Relaxed surfaces of AlSbZnTe (Pmn21)

Miller indices refer to the conventional cell with roughly a = 4.3 Å, b = 8.7 Å, c = 6.1 Å. A slab's termination, or an adsorbate's site, needn't be the most stable one. Unless it was free, the lattice is the bulk crystal's, which may come from another functional.

A (010) slab (4 Al, 4 Sb, 4 Te and 4 Zn atoms), relaxed in r2SCAN+rVV10:
16
Lattice="4.3313 0 0 0 6.1127 0 0 0 29.5023" pbc="T T F"
Te 0 1.396 6.992
Zn 2.166 2.677 7.726
Al 0 0.075 9.294
Sb 2.166 4.666 9.347
Sb 0 1.582 11.496
Al 2.166 3.113 11.504
Zn 0 0.016 13.568
Te 2.166 4.578 13.726
Te 0 1.521 15.777
Zn 2.166 3.072 15.934
Al 0 0.057 17.998
Sb 2.166 4.638 18.006
Sb 0 1.609 20.155
Al 2.166 3.131 20.209
Zn 0 5.733 21.776
Te 2.166 4.452 22.51
